Relaxed point defects in SSe3Mg4 (Pm-3m)

Each is one defect in a periodic cell, named by the atoms that it adds and removes. Nearby atoms may have rearranged, and its site needn't be the most stable one. Unless it was free, the lattice is the bulk crystal's, which may come from another functional.

Se in place of one Mg atom (Mg63S16Se49, charge +2), relaxed in r2SCAN+rVV10:
128
Lattice="10.7857 10.7857 0 10.7857 0 -10.7857 0 10.7857 -10.7857" pbc="T T T"
S 10.794 10.794 -21.564
S 16.172 16.17 -21.564
Se 13.484 13.481 -21.508
Mg 10.754 10.752 -18.876
Se 13.478 10.85 -18.877
Se 10.851 13.477 -18.875
Se 13.483 13.482 -18.876
Se 16.115 13.486 -18.877
Se 13.487 16.113 -18.876
Mg 16.212 16.211 -18.878
Mg 18.876 18.874 -18.877
Mg 10.781 8.083 -16.175
Mg 8.084 10.78 -16.175
S 10.794 10.793 -16.188
S 16.169 10.794 -16.189
Se 13.482 13.482 -16.244
S 10.796 16.168 -16.189
S 16.171 16.17 -16.187
Mg 18.881 16.184 -16.175
Mg 16.185 18.88 -16.175
Se 18.876 18.874 -16.185
Mg 13.482 10.754 -16.148
Mg 10.755 13.481 -16.148
Mg 16.21 13.483 -16.149
Mg 13.483 16.21 -16.148
Mg 10.781 5.397 -13.489
Mg 8.09 8.088 -13.484
Se 10.793 8.089 -13.484
Mg 13.483 8.089 -13.484
Se 16.173 8.088 -13.483
Mg 5.399 10.78 -13.488
Se 8.09 10.791 -13.484
Mg 10.781 10.779 -13.477
Se 13.483 10.803 -13.488
Mg 16.185 10.78 -13.477
Se 18.876 10.792 -13.483
Mg 8.09 13.481 -13.484
Se 10.804 13.481 -13.488
Se 16.162 13.481 -13.488
Mg 18.876 13.481 -13.484
Se 8.09 16.171 -13.484
Mg 10.781 16.183 -13.478
Se 13.483 16.16 -13.488
Mg 16.185 16.184 -13.477
Se 18.875 16.171 -13.484
Se 10.793 18.874 -13.483
Mg 13.483 18.874 -13.484
Se 16.173 18.874 -13.484
Mg 13.483 13.481 -13.36
Se 8.094 2.696 -10.769
Mg 10.755 2.694 -10.818
Mg 8.084 5.397 -10.793
S 10.796 5.383 -10.778
Mg 13.483 5.423 -10.818
Se 2.697 8.093 -10.769
Mg 5.399 8.084 -10.793
Se 8.09 8.088 -10.779
Mg 10.781 8.094 -10.793
Se 13.483 8.084 -10.769
Mg 16.185 8.095 -10.792
Mg 2.697 10.753 -10.819
S 5.383 10.795 -10.778
Mg 8.095 10.78 -10.793
S 10.788 10.788 -10.783
Mg 13.483 10.787 -10.785
S 16.176 10.788 -10.784
Mg 18.87 10.779 -10.792
Mg 5.425 13.482 -10.819
Se 8.086 13.481 -10.769
Mg 10.788 13.482 -10.785
Se 13.483 13.481 -10.755
Mg 16.177 13.482 -10.785
Mg 8.096 16.183 -10.793
S 10.79 16.175 -10.785
Mg 13.482 16.176 -10.785
S 16.176 16.176 -10.783
Se 8.09 18.874 -10.783
Mg 10.781 18.868 -10.792
Se 8.093 0.018 -8.091
Mg 7.966 2.697 -8.091
Mg 5.392 5.391 -8.09
Se 8.096 5.376 -8.091
Mg 10.756 5.423 -8.091
Mg 2.698 7.965 -8.091
Se 0.02 8.091 -8.091
Se 5.377 8.095 -8.091
Mg 8.09 8.089 -8.091
Se 10.803 8.083 -8.091
Se 16.16 8.086 -8.091
Mg 13.482 8.212 -8.091
Mg 5.424 10.755 -8.089
Se 8.084 10.802 -8.09
Mg 10.788 10.786 -8.09
Se 13.481 10.817 -8.09
Mg 16.177 10.787 -8.09
Mg 8.213 13.48 -8.091
Se 10.818 13.48 -8.091
Mg 13.483 13.481 -8.091
Se 16.147 13.483 -8.09
Se 13.484 16.146 -8.091
Se 8.087 16.159 -8.091
Mg 10.789 16.176 -8.091
Mg 5.392 2.696 -5.396
Se 8.094 2.696 -5.412
Mg 2.697 5.39 -5.396
S 5.391 5.389 -5.397
Mg 8.085 5.397 -5.389
Se 2.697 8.093 -5.412
Mg 5.399 8.083 -5.389
Se 8.09 8.089 -5.403
Mg 10.781 8.094 -5.389
Se 13.483 8.084 -5.412
Mg 8.095 10.78 -5.389
S 10.789 10.788 -5.397
Mg 13.483 10.787 -5.396
S 16.176 10.788 -5.396
Se 8.085 13.481 -5.412
Mg 10.788 13.482 -5.396
Se 13.483 13.481 -5.426
S 10.789 16.175 -5.396
Mg 2.697 2.696 -2.822
Se 2.697 0.017 -2.694
Se 0.018 2.696 -2.693
Se 5.376 2.696 -2.694
Se 2.697 5.374 -2.693
Mg 5.399 5.397 -2.703
Mg 8.09 8.088 -2.699
Mg 10.781 10.779 -2.703

One Mg vacancy (Mg63S16Se48, charge -2), relaxed in r2SCAN+rVV10:
127
Lattice="10.7857 10.7857 0 10.7857 0 -10.7857 0 10.7857 -10.7857" pbc="T T T"
Mg 10.845 10.843 -18.876
Mg 16.123 16.12 -18.88
Se 18.877 16.191 -18.877
Se 16.196 18.874 -18.876
Mg 18.878 18.874 -18.878
Se 21.561 18.875 -18.877
Se 18.877 21.556 -18.877
S 10.784 5.395 -16.175
Se 8.092 8.088 -16.172
Mg 10.794 8.1 -16.185
Se 13.484 8.089 -16.167
S 5.4 10.782 -16.176
Mg 8.106 10.789 -16.185
S 10.778 10.772 -16.169
Mg 13.487 10.844 -16.239
Se 8.092 13.481 -16.167
Mg 10.847 13.478 -16.24
Mg 16.121 13.481 -16.239
Se 18.877 13.481 -16.167
Mg 13.486 16.118 -16.24
S 16.193 16.189 -16.17
Mg 18.864 16.172 -16.185
Se 13.485 18.874 -16.167
Mg 16.177 18.861 -16.185
Se 13.484 13.481 -16.111
Se 8.092 5.399 -13.483
Mg 10.794 5.386 -13.47
Se 13.485 5.405 -13.484
Se 5.405 8.089 -13.482
Mg 8.094 8.087 -13.484
Se 10.782 8.088 -13.483
Mg 13.486 8.087 -13.485
Mg 5.39 10.79 -13.47
Se 8.091 10.775 -13.483
Mg 10.793 10.789 -13.497
Se 13.484 10.769 -13.484
Mg 16.175 10.79 -13.498
Se 5.411 13.481 -13.483
Mg 8.093 13.48 -13.485
Se 10.776 13.481 -13.484
Mg 13.486 13.48 -13.521
Se 16.197 13.481 -13.483
Mg 18.878 13.48 -13.485
Se 21.561 13.481 -13.484
Mg 10.795 16.171 -13.498
Se 13.485 16.191 -13.484
Mg 16.177 16.172 -13.498
Mg 13.486 18.873 -13.485
Se 13.485 21.555 -13.484
S 5.4 5.396 -10.792
Mg 8.106 5.386 -10.782
S 10.779 5.402 -10.798
Mg 5.39 8.102 -10.782
Se 8.092 8.089 -10.796
Mg 10.794 8.074 -10.782
Se 13.485 8.089 -10.803
Mg 16.176 8.075 -10.783
S 5.405 10.775 -10.798
Mg 8.078 10.79 -10.782
S 10.783 10.78 -10.791
Mg 13.484 10.776 -10.797
S 16.185 10.78 -10.793
Mg 18.89 10.79 -10.783
Se 8.092 13.482 -10.803
Mg 10.779 13.48 -10.797
Se 13.485 13.481 -10.791
Mg 16.19 13.481 -10.797
Se 18.877 13.481 -10.803
Mg 8.08 16.172 -10.783
S 10.784 16.181 -10.792
Mg 13.485 16.187 -10.797
Mg 10.794 18.886 -10.783
Se 13.484 18.874 -10.803
Mg 10.847 2.694 -10.728
Mg 13.487 5.333 -10.728
Mg 2.698 10.844 -10.728
Mg 5.336 13.481 -10.728
Se 5.399 2.694 -8.091
Mg 8.129 2.695 -8.092
Se 10.719 2.693 -8.091
Mg 10.849 5.331 -8.091
Se 2.697 5.394 -8.091
Mg 5.405 5.401 -8.092
Se 8.092 5.405 -8.091
Se 13.487 5.461 -8.09
Mg 2.7 8.125 -8.092
Se 5.411 8.088 -8.091
Mg 8.093 8.087 -8.092
Se 10.775 8.088 -8.092
Mg 13.485 8.051 -8.092
Se 2.696 10.714 -8.091
Mg 5.334 10.846 -8.092
Se 8.091 10.769 -8.091
Mg 10.779 10.775 -8.091
Se 13.486 10.781 -8.091
Mg 16.191 10.775 -8.091
Se 5.466 13.484 -8.09
Mg 8.055 13.481 -8.092
Se 10.786 13.483 -8.091
Mg 13.485 13.481 -8.091
Mg 10.778 16.187 -8.091
Se 2.699 2.695 -5.392
Mg 5.405 2.696 -5.385
Mg 2.699 5.401 -5.385
S 5.4 5.397 -5.391
Mg 8.106 5.386 -5.401
S 10.778 5.402 -5.384
Mg 5.39 8.101 -5.401
Se 8.092 8.088 -5.389
Mg 10.794 8.074 -5.401
S 5.406 10.773 -5.385
Mg 8.079 10.789 -5.401
S 10.784 10.78 -5.391
Mg 13.485 10.775 -5.385
Mg 10.779 13.48 -5.385
Mg 2.7 2.695 -2.661
Mg 5.391 5.387 -2.687
Se 8.092 5.399 -2.699
Se 5.405 8.088 -2.699
Mg 8.094 8.087 -2.701
Se 10.781 8.088 -2.7
Se 8.091 10.775 -2.7
Mg 10.793 10.789 -2.685
Se 2.699 2.695 -0.072
S 5.408 5.403 -0.015
Se 8.092 8.088 -0.013
S 10.777 10.772 -0.014
